Relaxed crystal structures

MnVOF3 (Pc), relaxed in r2SCAN+rVV10:
{"group": "Pc", "cell": {"a": 4.73, "b": 5.658, "c": 5.22, "beta": 92.39}, "sites": [["Mn", "2a", 0.49, 0.6798, 0.25], ["V", "2a", 0.0238, 0.1363, 0.2153], ["O", "2a", 0.209, 0.1047, 0.9149], ["F", "2a", 0.7709, 0.1166, 0.5399], ["F", "2a", 0.2642, 0.383, 0.3936], ["F", "2a", 0.7381, 0.3783, 0.0979]]}

NbVF6 (P21/c), relaxed in r2SCAN+rVV10:
{"group": "P2_1/n", "cell": {"a": 5.12, "b": 5.665, "c": 7.637, "beta": 88.18}, "sites": [["V", "2c", 0, 0.5, 0], ["Nb", "2b", 0.5, 0, 0], ["F", "4e", 0.1233, 0.4649, 0.2477], ["F", "4e", 0.686, 0.2989, 0.0658], ["F", "4e", 0.2004, 0.2002, 0.9438]]}

NiMn2VO6 (R3), relaxed in r2SCAN+rVV10:
{"group": "R3", "cell": {"a": 4.974, "c": 13.497}, "sites": [["V", "3a", 0, 0, 0], ["Ni", "3a", 0, 0, 0.2914], ["Mn", "3a", 0, 0, 0.4965], ["Mn", "3a", 0, 0, 0.7968], ["O", "9b", 0.0194, 0.3494, 0.0635], ["O", "9b", 0.6324, 0.9578, 0.5619]]}

NiMn2VO6 (R-3), relaxed in r2SCAN+rVV10:
{"group": "R-3", "cell": {"a": 4.935, "c": 27.467}, "sites": [["Ni", "6c", 0, 0, 0.0721], ["Mn", "6c", 0, 0, 0.3278], ["Mn", "6c", 0, 0, 0.4268], ["V", "6c", 0, 0, 0.1747], ["O", "18f", 0.0161, 0.3675, 0.0383], ["O", "18f", 0.0176, 0.3147, 0.874]]}

NiMn2VO6 (P-1), relaxed in r2SCAN+rVV10:
{"group": "P-1", "cell": {"a": 4.993, "b": 4.954, "c": 9.616, "alpha": 75.55, "beta": 89.29, "gamma": 120.76}, "sites": [["Mn", "2i", 0.3219, 0.638, 0.0399], ["V", "2i", 0.5764, 0.1421, 0.2757], ["Mn", "2i", 0.9209, 0.8424, 0.2384], ["Ni", "2i", 0.1811, 0.3559, 0.4696], ["O", "2i", 0.3032, 0.2161, 0.1337], ["O", "2i", 0.6569, 0.9511, 0.1373], ["O", "2i", 0.9106, 0.5596, 0.1368], ["O", "2i", 0.1983, 0.7744, 0.3698], ["O", "2i", 0.8705, 0.0598, 0.3688], ["O", "2i", 0.5831, 0.4407, 0.3748]]}
